Relaxed point defects in LuBi3O6 (R-3)

Each is one defect in a periodic cell, named by the atoms that it adds and removes. Nearby atoms may have rearranged, and its site needn't be the most stable one. Unless it was free, the lattice is the bulk crystal's, which may come from another functional.

Mn in place of one Bi atom (Bi17Lu6MnO36, charge -3, atomic moments summing to 4.6 μB), loosely relaxed in r2SCAN:
60
Lattice="5.1682 -8.9515 0 -5.1682 -8.9515 0 0 0 -10.9509" pbc="T T T"
Lu -0.001 -17.727 -10.879
O 1.782 -12.52 -10.359
O -1.344 -13.206 -10.301
O -0.495 -10.155 -10.333
O -3.689 -7.654 -9.822
Bi 0.844 -8.49 -9.585
O 0.632 -1.551 -9.585
O 3.531 -8.746 -9.472
Bi -2.582 -5.499 -9.51
Bi 1.695 -4.139 -9.501
Lu 0.025 -11.972 -9.066
Bi 3.697 -10.915 -8.815
Bi -2.661 -9.339 -8.755
O -0.668 -4.477 -8.717
O 1.817 -6.154 -8.6
O -0.867 -7.703 -8.432
O 1.316 -10.366 -8.257
Mn 3.379 -7.339 -8.011
O 1.068 -13.502 -7.914
O -1.747 -11.618 -7.849
Lu -0.03 -6.019 -7.282
O 3.996 -10.402 -6.755
O -0.394 -16.049 -6.685
O -3.315 -9.317 -6.701
Bi 1.872 -9.375 -6.253
O -1.791 -5.707 -5.986
Bi 0.913 -14.305 -5.949
Bi -2.52 -11.547 -5.853
O 1.072 -4.699 -5.883
O 0.518 -7.442 -5.562
Lu -5.139 -8.919 -5.526
O -1.03 -13.143 -5.147
Bi -1.611 -7.991 -5.05
Bi -1.099 -3.667 -5.066
Bi 2.421 -6.256 -5.046
O -1.051 -10.222 -4.803
O 1.917 -12.488 -4.625
O 3.299 -8.591 -4.352
O -3.93 -7.565 -4.297
O 0.449 -1.725 -4.243
Lu 0.072 -11.801 -3.757
O -1.366 -7.423 -2.97
O 1.83 -6.355 -2.977
O -0.652 -4.189 -3.021
O -1.724 -11.78 -2.274
O 0.98 -10.441 -2.259
Bi 2.722 -8.557 -2.284
Bi -3.619 -7.08 -2.259
O 0.583 -13.458 -2.189
Bi 0.764 -2.234 -2.23
Lu -0.039 -5.975 -1.837
O -0.692 -16.318 -1.49
Bi 2.411 -12.471 -1.49
Bi -0.882 -9.597 -1.471
O -3.579 -9.178 -1.54
Bi -1.594 -13.781 -1.419
O 4.094 -10.255 -1.369
O 0.367 -7.84 -0.744
O -1.921 -5.476 -0.73
O 1.279 -4.719 -0.574

Mn in place of one Bi atom (Bi17Lu6MnO36, charge -1, atomic moments summing to 4.6 μB), loosely relaxed in r2SCAN:
60
Lattice="5.1682 -8.9515 0 -5.1682 -8.9515 0 0 0 -10.9509" pbc="T T T"
Lu -0.047 -17.742 -10.871
O -1.356 -13.229 -10.333
O 1.775 -12.513 -10.312
O -0.384 -10.152 -10.323
O -3.891 -7.613 -9.619
O 3.452 -8.671 -9.472
Bi 0.795 -8.443 -9.527
Bi -2.564 -5.504 -9.454
Bi 1.73 -4.084 -9.504
O 0.591 -1.504 -9.467
Lu 0.003 -11.985 -9.09
Bi 3.704 -10.902 -8.742
Bi -2.736 -9.229 -8.722
O -0.974 -7.48 -8.584
O 1.897 -6.082 -8.572
O -0.739 -4.362 -8.6
Mn 3.732 -7.02 -8.358
O 0.901 -13.628 -7.956
O 1.134 -10.403 -7.985
O -1.881 -11.821 -7.938
Lu 0.018 -5.97 -7.285
O 3.96 -10.381 -6.703
O -3.287 -9.166 -6.665
O -0.645 -16.019 -6.576
Bi 0.851 -14.254 -5.957
Bi -2.406 -11.628 -5.909
Bi 1.511 -10.033 -5.92
O 0.788 -7.567 -5.914
O -1.717 -5.852 -5.879
O 1.021 -4.578 -5.837
Lu 5.149 -8.919 -5.521
O -1.046 -13.237 -5.164
O -0.624 -10.405 -5.214
O 1.709 -12.164 -5.113
Bi -1.648 -7.9 -5.072
Bi 2.459 -6.422 -5.036
Bi -0.862 -3.611 -5.049
O 3.339 -8.481 -4.281
O -3.814 -7.652 -4.304
O 0.369 -1.782 -4.253
Lu 0.024 -11.93 -3.664
O 1.815 -6.443 -2.958
O -0.637 -4.164 -2.972
O -1.327 -7.427 -2.945
O -1.753 -11.789 -2.35
O 0.94 -10.382 -2.416
O 0.734 -13.502 -2.301
Bi 2.719 -8.534 -2.232
Bi -3.601 -7.081 -2.243
Bi 0.78 -2.23 -2.194
Lu -0.03 -5.979 -1.824
O -0.681 -16.292 -1.46
O -3.558 -9.163 -1.457
Bi -1.667 -13.817 -1.44
Bi 2.469 -12.479 -1.407
Bi -0.842 -9.561 -1.45
O 4.123 -10.284 -1.324
O 0.397 -7.824 -0.665
O -1.886 -5.463 -0.683
O 1.358 -4.701 -0.65

Mn in place of one Bi atom (Bi17Lu6MnO36, charge +1, atomic moments summing to 2.9 μB), loosely relaxed in r2SCAN:
60
Lattice="5.1682 -8.9515 0 -5.1682 -8.9515 0 0 0 -10.9509" pbc="T T T"
O -1.494 -13.027 -10.454
O 1.888 -12.36 -10.247
O -0.524 -10.066 -10.102
O -4.225 -10.484 -9.742
Bi -2.551 -5.586 -9.589
Bi 1.671 -3.973 -9.643
Bi 0.901 -8.048 -9.455
O 3.725 -8.01 -9.517
O -4.096 -7.489 -9.538
Lu -0.038 -12.044 -9.152
O 1.509 -6.035 -8.817
Bi 3.463 -11.069 -8.66
Bi -2.58 -9.511 -8.704
O -0.989 -7.25 -8.696
Mn -0.373 -15.866 -8.641
O 0.311 -14.142 -8.34
O -1.106 -4.156 -8.347
O -1.846 -11.538 -7.962
O 1.461 -11.139 -7.78
Lu -0.075 -5.801 -7.275
O -0.264 -16.225 -6.905
O 3.882 -10.44 -6.63
O -3.322 -9.613 -6.614
Bi 0.886 -14.46 -5.976
O 0.601 -7.455 -5.878
O 1.143 -4.607 -5.864
Bi -2.46 -11.491 -5.842
Bi 1.668 -10.126 -5.827
O -1.676 -5.741 -5.685
Lu 0.021 -0.098 -5.48
O -0.602 -10.415 -5.102
Bi -1.429 -7.875 -5.051
Bi 2.39 -6.3 -5.09
O -0.806 -13.585 -4.965
Bi -0.908 -3.616 -5.001
O 1.906 -12.006 -4.738
O -4.029 -7.328 -4.523
O 3.317 -8.765 -4.33
O 0.69 -1.834 -4.302
Lu -0.033 -11.97 -3.624
O 1.807 -6.254 -3.071
O -1.214 -7.463 -2.979
O -0.547 -4.052 -2.937
O -1.988 -11.943 -2.54
Bi -3.672 -6.988 -2.353
Bi 2.776 -8.602 -2.288
Bi 0.935 -2.363 -2.216
O 0.903 -10.544 -2.119
O 0.545 -13.441 -2.046
Lu -0.05 -5.93 -1.857
O -0.615 -16.367 -1.628
Bi -1.675 -13.886 -1.506
O -3.468 -8.989 -1.46
Bi 2.389 -12.309 -1.401
O 3.966 -10.236 -1.298
Bi -0.824 -9.492 -1.244
O -1.941 -5.512 -0.714
O 1.206 -4.494 -0.727
O 0.402 -7.716 -0.559
Lu 0.013 -17.868 -0.019

Mn in place of one Bi atom (Bi17Lu6MnO36, charge +3, atomic moments summing to 1 μB), loosely relaxed in r2SCAN:
60
Lattice="5.1682 -8.9515 0 -5.1682 -8.9515 0 0 0 -10.9509" pbc="T T T"
O -1.562 -12.864 -10.501
O 1.918 -12.308 -10.238
O -0.532 -9.977 -10.116
O -4.283 -10.424 -9.639
O 3.776 -7.702 -9.619
Bi -2.52 -5.547 -9.637
Bi 1.631 -3.95 -9.64
Bi 0.828 -8.008 -9.485
O -4.007 -7.527 -9.375
Lu -0.068 -11.927 -9.249
O -1.082 -7.177 -8.781
O 1.441 -5.993 -8.827
O 0.148 -14.262 -8.654
Bi -2.582 -9.526 -8.655
Mn -0.267 -15.888 -8.649
Bi 3.46 -11.068 -8.637
O -1.187 -4.203 -8.393
O -1.832 -11.55 -7.965
O 1.421 -11.102 -7.794
Lu -0.096 -5.839 -7.253
O -0.315 -16.365 -7.047
O 3.874 -10.496 -6.585
O -3.298 -9.626 -6.568
O 0.584 -7.525 -5.936
Bi 1.042 -14.353 -5.82
Bi -2.462 -11.518 -5.84
Bi 1.615 -10.252 -5.798
O 1.065 -4.624 -5.832
O -1.712 -5.762 -5.636
Lu 0.026 -0.115 -5.452
O -0.624 -10.471 -5.081
Bi 2.427 -6.353 -5.081
Bi -1.414 -7.935 -5.036
Bi -0.808 -3.624 -4.996
O 1.746 -12.311 -4.866
O -0.771 -13.739 -4.821
O -4.019 -7.244 -4.552
O 3.327 -8.677 -4.345
O 0.709 -1.853 -4.295
Lu -0.094 -12.033 -3.57
O 1.834 -6.3 -3.067
O -1.166 -7.518 -2.962
O -0.46 -4.04 -2.92
O -2.061 -12.057 -2.593
Bi 2.785 -8.567 -2.293
Bi -3.657 -6.892 -2.33
O 0.957 -10.555 -2.184
Bi 0.963 -2.453 -2.198
O 0.543 -13.427 -1.954
Lu -0.023 -5.942 -1.873
O -0.549 -16.366 -1.644
Bi -1.681 -13.922 -1.448
Bi 2.391 -12.209 -1.4
Bi -0.85 -9.428 -1.306
O -3.322 -8.815 -1.284
O 3.974 -10.212 -1.242
O -1.902 -5.51 -0.692
O 1.19 -4.478 -0.734
O 0.411 -7.723 -0.599
Lu -5.091 -8.908 -0.063

V in place of one Bi atom (Bi17Lu6O36V, charge +2), loosely relaxed in r2SCAN:
60
Lattice="5.1682 -8.9515 0 -5.1682 -8.9515 0 0 0 -10.9509" pbc="T T T"
O -1.641 -12.494 -10.471
O -0.37 -9.92 -10.188
O 2.991 -9.545 -10.179
O 1.918 -12.586 -9.973
O 0.52 -1.789 -9.867
O -0.4 -16.183 -9.606
Bi 1.094 -8.489 -9.555
Bi 1.526 -3.711 -9.563
Bi -2.43 -5.594 -9.547
Lu -0.059 -11.843 -9.156
O -0.643 -4.789 -8.789
Bi 3.458 -11.055 -8.71
Bi -2.451 -9.218 -8.687
V -1.06 -15.328 -8.281
O -0.959 -7.729 -8.232
O 2.365 -6.193 -8.234
O -0.219 -13.812 -8.122
O -1.74 -11.075 -7.956
O 1.35 -10.445 -8.006
Lu 0.213 -6.112 -7.256
O -0.56 -16.099 -6.821
O 3.788 -10.061 -6.72
O -3.274 -9.317 -6.665
Bi 0.972 -14.32 -5.897
Bi -2.544 -11.271 -5.837
Bi 1.759 -9.922 -5.848
O 0.751 -7.734 -5.775
O -1.519 -5.754 -5.818
O 1.069 -4.726 -5.739
Lu 0.017 -17.822 -5.497
O 1.818 -12.396 -5.035
Bi -1.319 -8.012 -5.028
Bi -0.997 -3.846 -4.986
O -0.812 -13.564 -4.938
O -0.804 -10.348 -4.94
Bi 2.567 -6.121 -4.928
O 1.019 -16.039 -4.452
O 3.281 -8.715 -4.391
O -4.107 -10.388 -4.309
Lu 0.047 -11.996 -3.636
O -0.918 -7.644 -2.964
O 1.929 -5.953 -2.919
O -1.036 -4.359 -2.932
O -1.814 -11.957 -2.484
O 1.079 -10.488 -2.358
Bi 2.753 -8.692 -2.34
Bi -3.79 -6.894 -2.313
Bi 1.091 -2.069 -2.276
O 0.867 -13.508 -2.184
Lu 0.022 -5.981 -1.801
O 4.176 -10.228 -1.744
O -0.583 -16.37 -1.643
Bi -0.719 -9.454 -1.465
Bi 2.597 -12.428 -1.403
O -3.478 -9.139 -1.353
Bi -1.79 -13.764 -1.318
O 0.534 -7.826 -0.651
O -1.845 -5.541 -0.611
O 1.247 -4.572 -0.564
Lu 4.979 -8.983 -0.038

V in place of one Bi atom (Bi17Lu6O36V), loosely relaxed in r2SCAN:
60
Lattice="5.1682 -8.9515 0 -5.1682 -8.9515 0 0 0 -10.9509" pbc="T T T"
Lu 5.034 -9.134 -10.944
O -1.576 -12.387 -10.697
O 1.838 -12.454 -10.182
O -0.456 -9.907 -10.16
O 2.952 -9.626 -10.196
O 0.597 -1.874 -9.791
Bi 1.543 -3.777 -9.674
Bi 1.097 -8.519 -9.551
Bi -2.414 -5.469 -9.543
O -0.324 -16.509 -9.396
Lu -0.112 -11.859 -9.172
O -0.475 -4.862 -8.914
Bi 3.326 -11.132 -8.628
Bi -2.475 -9.172 -8.615
O -0.288 -13.938 -8.388
O 2.371 -6.321 -8.433
V -1.073 -15.478 -8.254
O -0.872 -7.835 -8.125
O -1.767 -11.083 -7.973
O 1.3 -10.356 -8.03
Lu 0.231 -6.182 -7.245
O -0.74 -16.103 -6.682
O 3.712 -10.066 -6.688
O -3.222 -9.167 -6.586
Bi 1.346 -13.748 -6.253
Bi -2.385 -11.49 -5.872
O 1.309 -7.598 -5.944
O -1.429 -5.745 -5.858
Bi 1.774 -9.768 -5.804
O 1.225 -4.765 -5.811
O -0.598 -12.746 -5.646
Lu -5.12 -8.945 -5.476
Bi -0.776 -3.707 -5.17
Bi -1.724 -8.028 -4.927
Bi 2.643 -6.215 -4.887
O 2.025 -12.289 -4.685
O -1.123 -10.201 -4.58
O 0.609 -1.875 -4.475
O 3.295 -8.69 -4.34
O -3.746 -7.933 -4.103
Lu -0.005 -11.936 -3.68
O -0.373 -4.153 -3.096
O -2.011 -12.562 -2.975
O 1.805 -6.552 -2.932
O -1.314 -7.516 -2.809
Bi 0.909 -2.477 -2.431
Bi 2.747 -8.654 -2.26
O 0.969 -10.523 -2.227
Bi -3.629 -7.019 -2.109
O 0.529 -13.36 -2.028
Lu -0.024 -5.986 -1.814
O 4.26 -10.416 -1.68
O -0.591 -16.529 -1.582
Bi 2.352 -12.257 -1.399
Bi -1.631 -13.86 -1.342
Bi -0.928 -9.42 -1.342
O -3.244 -8.693 -0.789
O 0.382 -7.84 -0.66
O -1.882 -5.415 -0.673
O 1.197 -4.483 -0.712

V in place of one Bi atom (Bi17Lu6O36V, charge -2), loosely relaxed in r2SCAN:
60
Lattice="5.1682 -8.9515 0 -5.1682 -8.9515 0 0 0 -10.9509" pbc="T T T"
O -1.561 -12.58 -10.539
O -3.334 -7.761 -10.328
O 1.751 -12.358 -10.159
O -4.064 -10.626 -10.229
O -0.584 -9.856 -10.03
Bi 1.315 -8.656 -9.71
O 4.034 -7.56 -9.593
Bi 1.543 -3.677 -9.618
Bi -2.505 -5.746 -9.489
Lu -0.126 -11.891 -9.114
O -0.507 -4.784 -8.894
Bi -2.449 -9.221 -8.824
O -0.101 -14.07 -8.404
Bi 3.211 -11.535 -8.34
V -1.157 -15.44 -8.248
O -1.488 -7.369 -8.177
O 2.4 -5.984 -7.95
O -1.863 -11.525 -7.898
O 1.195 -10.401 -7.901
Lu 0.199 -6.228 -7.414
O -0.565 -16.228 -6.827
O 3.688 -10.219 -6.512
O -3.294 -9.454 -6.444
Bi 1.111 -14.292 -5.908
Bi -2.533 -11.41 -5.886
O 0.719 -7.813 -5.87
Bi 1.58 -9.891 -5.769
O 0.993 -4.805 -5.791
O -1.546 -5.866 -5.744
Lu 5.118 -8.999 -5.44
O -0.719 -10.506 -5.104
Bi -1.547 -7.957 -5.077
Bi -0.899 -3.781 -5.068
Bi 2.527 -6.214 -4.984
O -0.794 -13.674 -4.939
O 1.8 -12.596 -4.75
O -3.943 -7.227 -4.498
O 3.277 -8.583 -4.259
O 0.524 -1.837 -4.325
Lu -0.027 -12.025 -3.616
O 1.853 -6.168 -2.971
O -0.711 -4.2 -3
O -1.206 -7.57 -2.936
O -1.961 -12.017 -2.592
O 0.85 -10.353 -2.407
Bi -3.707 -6.993 -2.297
Bi 0.836 -2.262 -2.258
Bi 2.73 -8.592 -2.191
O 0.606 -13.385 -1.967
O -3.593 -9.133 -1.887
Lu -0.038 -5.924 -1.812
O -0.589 -16.345 -1.598
O 4.093 -10.198 -1.484
Bi -1.74 -13.782 -1.366
Bi -0.877 -9.39 -1.422
Bi 2.411 -12.383 -1.251
O 0.353 -7.78 -0.676
O -1.887 -5.403 -0.639
O 1.248 -4.598 -0.618
Lu -5.091 -8.87 -0.01

V in place of one Bi atom (Bi17Lu6O36V, charge -4), loosely relaxed in r2SCAN:
60
Lattice="5.1682 -8.9515 0 -5.1682 -8.9515 0 0 0 -10.9509" pbc="T T T"
Lu -5.063 -8.936 -10.79
O -1.123 -10.555 -10.442
Bi 1.745 -7.909 -10.354
O 1.694 -12.312 -10.312
O -3.347 -7.777 -10.083
O -1.309 -13.789 -9.828
O 0.922 -1.628 -9.612
Bi -2.379 -5.792 -9.492
Bi 1.519 -3.768 -9.542
O 4.199 -7.464 -9.441
Lu -0.115 -12.019 -9.148
O -0.305 -4.837 -9.088
Bi -2.342 -9.318 -8.793
Bi 3.266 -11.026 -8.61
V -1.063 -15.115 -8.316
O -1.224 -7.293 -8.307
O 0.269 -13.83 -7.919
O -1.842 -11.584 -7.85
O 1.136 -10.7 -7.849
O 2.47 -5.961 -7.805
Lu 0.24 -6.009 -7.305
O -0.402 -15.981 -6.854
O 3.697 -10.123 -6.631
O -3.339 -9.471 -6.639
O 0.835 -4.149 -6.247
Bi -2.587 -11.381 -5.879
O -1.506 -5.683 -5.881
Bi 0.94 -14.289 -5.832
Bi 1.449 -10.078 -5.809
O 0.651 -7.548 -5.744
Lu -0.044 -17.823 -5.595
Bi -1.522 -7.775 -5.153
Bi -0.936 -3.532 -5.167
O -0.67 -10.408 -5.053
O 1.544 -12.173 -5.037
O -0.896 -13.728 -4.845
Bi 2.466 -6.335 -4.803
O 3.438 -8.134 -4.442
O -3.927 -7.357 -4.429
O 0.442 -1.676 -4.338
Lu -0.172 -12.122 -3.526
O -0.469 -4.246 -3.184
O -1.331 -7.276 -3.107
O 1.853 -6.431 -2.739
O -2.01 -11.601 -2.604
O 0.867 -13.653 -2.329
Bi -3.665 -7.032 -2.283
Bi 0.945 -2.361 -2.289
O 0.862 -10.73 -2.103
Bi 2.792 -8.985 -2.126
Lu -0.123 -5.944 -1.839
O -0.608 -16.498 -1.53
O -3.56 -9.259 -1.544
Bi 2.397 -12.433 -1.357
Bi -1.073 -9.655 -1.435
O 4.163 -10.382 -1.14
Bi 3.22 -5.648 -0.956
O -1.928 -5.509 -0.655
O 1.213 -4.412 -0.667
O -0.056 -7.787 -0.646

V in place of one Bi atom (Bi17Lu6O36V, charge -3, atomic moments summing to 0.9 μB), loosely relaxed in r2SCAN:
60
Lattice="5.1682 -8.9515 0 -5.1682 -8.9515 0 0 0 -10.9509" pbc="T T T"
Lu 4.99 -8.837 -10.936
O -1.502 -12.519 -10.587
O -0.173 -10.036 -10.252
O 2.952 -9.535 -10.265
O 1.784 -12.513 -10.165
O -0.9 -16.069 -9.787
Bi 1.162 -8.539 -9.611
O 0.551 -1.578 -9.643
Bi 1.597 -3.666 -9.458
Lu -0.05 -11.945 -9.124
Bi -2.973 -6.169 -8.857
Bi 3.518 -11.219 -8.785
Bi -2.622 -9.133 -8.714
V -1.194 -15.284 -8.274
O 0.077 -13.982 -8.291
O -1.027 -7.49 -8.311
O 2.176 -5.969 -8.163
O -0.295 -4.142 -8.209
O -1.941 -11.767 -7.934
O 1.311 -10.622 -7.945
Lu 0.156 -5.987 -7.246
O 3.863 -10.268 -6.799
O -0.608 -16.079 -6.734
O -3.258 -9.449 -6.724
Bi 1.298 -14.661 -5.967
Bi 1.772 -10.022 -5.878
Bi -2.417 -11.604 -5.837
O 0.758 -7.545 -5.741
O 1.142 -4.678 -5.661
Lu -5.105 -8.995 -5.621
O -1.51 -5.762 -5.582
O -0.601 -10.423 -5.143
Bi -1.315 -8.06 -5.083
Bi -0.801 -3.628 -5.105
O -1.13 -13.303 -5.046
Bi 2.587 -6.222 -4.987
O 1.968 -12.026 -4.945
O -3.762 -7.501 -4.639
O 3.414 -8.688 -4.391
O 0.62 -1.77 -4.355
Lu 0.093 -12.033 -3.736
O -1.081 -7.664 -2.977
O 1.919 -6.309 -2.956
O -0.408 -4.062 -3.011
O -1.806 -11.914 -2.542
O 0.918 -10.419 -2.409
Bi 2.819 -8.63 -2.36
Bi 0.855 -2.382 -2.293
Bi -3.576 -6.981 -2.235
O 0.636 -13.457 -2.092
Lu 0.026 -5.99 -1.851
O -0.583 -16.373 -1.698
O 4.286 -10.204 -1.632
Bi -1.709 -13.725 -1.368
Bi -0.777 -9.526 -1.403
Bi 2.391 -12.533 -1.218
O -2.025 -5.612 -1.115
O -3.338 -8.683 -0.919
O 1.183 -4.504 -0.693
O 0.518 -7.804 -0.642

V in place of one Bi atom (Bi17Lu6O36V, charge -1, atomic moments summing to 0.9 μB), loosely relaxed in r2SCAN:
60
Lattice="5.1682 -8.9515 0 -5.1682 -8.9515 0 0 0 -10.9509" pbc="T T T"
Lu 0.016 -17.608 -10.922
O -1.407 -13.123 -10.458
O -3.389 -7.628 -10.322
O 1.714 -12.735 -10.187
O -0.404 -10.09 -10.179
Bi 1.751 -3.632 -9.803
O 3.862 -7.5 -9.658
Bi 0.838 -8.431 -9.621
Bi -2.512 -5.854 -9.549
O 0.239 -1.081 -9.217
Lu -0.04 -12.087 -9.093
Bi -2.742 -9.653 -8.842
O -0.634 -7.14 -8.82
Bi 3.559 -11.07 -8.631
V -1.281 -15.426 -8.256
O -0.804 -4.006 -8.168
O 0.015 -14.055 -8.063
O -1.959 -11.668 -7.957
O 1.184 -10.732 -7.883
O 2.282 -6.042 -7.746
Lu 0.131 -5.756 -7.28
O -0.512 -16.197 -6.744
O 3.74 -10.375 -6.628
O -3.41 -9.681 -6.618
Bi 0.8 -14.473 -5.934
Bi 1.561 -10.11 -5.874
O 0.587 -7.544 -5.862
Bi -2.548 -11.517 -5.841
O -1.614 -5.805 -5.825
O 1.03 -4.669 -5.538
Lu -0.05 -0.104 -5.5
O -0.729 -10.45 -5.114
Bi -1.433 -7.931 -5.131
O 1.714 -12.153 -5.039
Bi 2.422 -6.369 -5.035
Bi -1.003 -3.739 -4.982
O -0.902 -13.645 -4.868
O -4.059 -7.396 -4.47
O 3.288 -8.757 -4.279
O 0.544 -1.848 -4.265
Lu 0.01 -11.996 -3.65
O -1.136 -7.629 -3.019
O 1.858 -6.368 -2.968
O -0.945 -4.301 -2.929
O -1.84 -11.768 -2.41
Bi -3.698 -7.023 -2.381
O 0.89 -10.418 -2.343
Bi 2.739 -8.636 -2.259
O 0.814 -13.493 -2.219
Bi 0.85 -2.206 -2.188
Lu -0.022 -6.012 -1.875
O -0.608 -16.274 -1.678
O -3.609 -9.165 -1.735
Bi -1.718 -13.847 -1.536
Bi -0.909 -9.558 -1.457
Bi 2.481 -12.504 -1.273
O 4.106 -10.177 -1.267
O 1.361 -4.648 -0.826
O 0.406 -7.837 -0.663
O -1.732 -5.454 -0.541

V in place of one Bi atom (Bi17Lu6O36V, charge +1, atomic moments summing to 0.9 μB), loosely relaxed in r2SCAN:
60
Lattice="5.1682 -8.9515 0 -5.1682 -8.9515 0 0 0 -10.9509" pbc="T T T"
O -1.5 -12.963 -10.484
O 1.923 -12.331 -10.236
O -0.509 -10.036 -10.105
O -4.172 -10.472 -9.789
O -4.026 -7.508 -9.592
Bi -2.53 -5.584 -9.589
Bi 1.681 -3.965 -9.642
Bi 0.91 -8.035 -9.46
O 3.713 -7.965 -9.543
Lu -0.033 -12.015 -9.179
O 1.511 -6.022 -8.789
Bi 3.46 -11.075 -8.656
Bi -2.558 -9.493 -8.715
O -0.989 -7.227 -8.72
V -0.331 -15.886 -8.644
O 0.258 -14.154 -8.452
O -1.114 -4.156 -8.32
O -1.833 -11.539 -7.968
O 1.46 -11.114 -7.794
Lu -0.08 -5.811 -7.267
O -0.306 -16.253 -6.852
O 3.859 -10.438 -6.613
O -3.341 -9.616 -6.616
Bi 0.874 -14.494 -5.921
Bi -2.476 -11.478 -5.854
O 0.582 -7.478 -5.88
Bi 1.67 -10.149 -5.82
O 1.112 -4.632 -5.829
O -1.703 -5.755 -5.662
Lu 0.003 -0.1 -5.468
O -0.633 -10.428 -5.103
Bi 2.394 -6.315 -5.087
Bi -1.414 -7.905 -5.032
Bi -0.916 -3.654 -4.988
O -0.803 -13.643 -4.887
O 1.863 -12.07 -4.788
O -4.059 -7.295 -4.485
O 3.299 -8.773 -4.311
O 0.714 -1.826 -4.29
Lu -0.032 -11.975 -3.615
O 1.818 -6.254 -3.068
O -1.173 -7.504 -2.963
O -0.603 -4.076 -2.93
O -1.978 -11.904 -2.52
Bi 2.75 -8.596 -2.271
Bi -3.709 -6.981 -2.337
O 0.902 -10.497 -2.171
Bi 0.965 -2.317 -2.218
O 0.577 -13.435 -2.041
Lu -0.037 -5.927 -1.863
O -0.611 -16.349 -1.62
O -3.531 -9.049 -1.555
Bi -1.691 -13.868 -1.507
Bi 2.431 -12.317 -1.398
O 3.946 -10.224 -1.277
Bi -0.812 -9.478 -1.268
O -1.891 -5.46 -0.688
O 1.245 -4.54 -0.72
O 0.421 -7.713 -0.565
Lu 0.014 -17.87 -0.025

V in place of one Bi atom (Bi17Lu6O36V, charge +3, atomic moments summing to 0.9 μB), loosely relaxed in r2SCAN:
60
Lattice="5.1682 -8.9515 0 -5.1682 -8.9515 0 0 0 -10.9509" pbc="T T T"
O -1.538 -12.842 -10.567
O 1.952 -12.278 -10.226
O -0.447 -9.972 -10.082
O -4.176 -10.484 -9.775
Bi 1.686 -3.944 -9.656
O 3.696 -7.751 -9.635
Bi -2.475 -5.544 -9.61
Bi 0.88 -8.003 -9.475
O -4.045 -7.61 -9.419
Lu -0.041 -11.977 -9.228
O -1.007 -7.173 -8.76
O 1.499 -5.942 -8.762
Bi -2.558 -9.511 -8.685
V -0.306 -15.907 -8.641
O 0.054 -14.208 -8.626
Bi 3.448 -11.077 -8.623
O -1.147 -4.182 -8.346
O -1.886 -11.586 -8.017
O 1.433 -11.121 -7.783
Lu -0.085 -5.827 -7.228
O -0.339 -16.368 -6.975
O 3.855 -10.507 -6.556
O -3.332 -9.629 -6.609
Bi -2.485 -11.506 -5.864
O 0.588 -7.515 -5.886
Bi 1.008 -14.37 -5.832
Bi 1.647 -10.224 -5.799
O 1.086 -4.636 -5.782
O -1.707 -5.76 -5.608
Lu 0.004 -0.107 -5.457
O -0.645 -10.453 -5.105
Bi 2.454 -6.318 -5.088
Bi -1.392 -7.951 -5.021
Bi -0.849 -3.649 -4.964
O 1.764 -12.274 -4.862
O -0.786 -13.702 -4.84
O -4.079 -7.24 -4.506
O 3.304 -8.742 -4.318
O 0.742 -1.831 -4.283
Lu -0.075 -11.996 -3.598
O 1.905 -6.228 -3.048
O -1.133 -7.545 -2.944
O -0.531 -4.025 -2.882
O -2.05 -12.036 -2.604
Bi -3.721 -6.953 -2.353
Bi 2.714 -8.586 -2.289
O 0.903 -10.485 -2.203
Bi 0.99 -2.358 -2.224
O 0.548 -13.411 -1.98
Lu -0.021 -5.936 -1.884
O -0.628 -16.316 -1.599
Bi -1.684 -13.907 -1.506
O -3.554 -8.978 -1.517
Bi 2.442 -12.25 -1.383
Bi -0.807 -9.448 -1.27
O 3.898 -10.226 -1.24
O -1.786 -5.362 -0.66
O 1.345 -4.625 -0.74
O 0.425 -7.717 -0.591
Lu 0.001 -17.882 -0.036
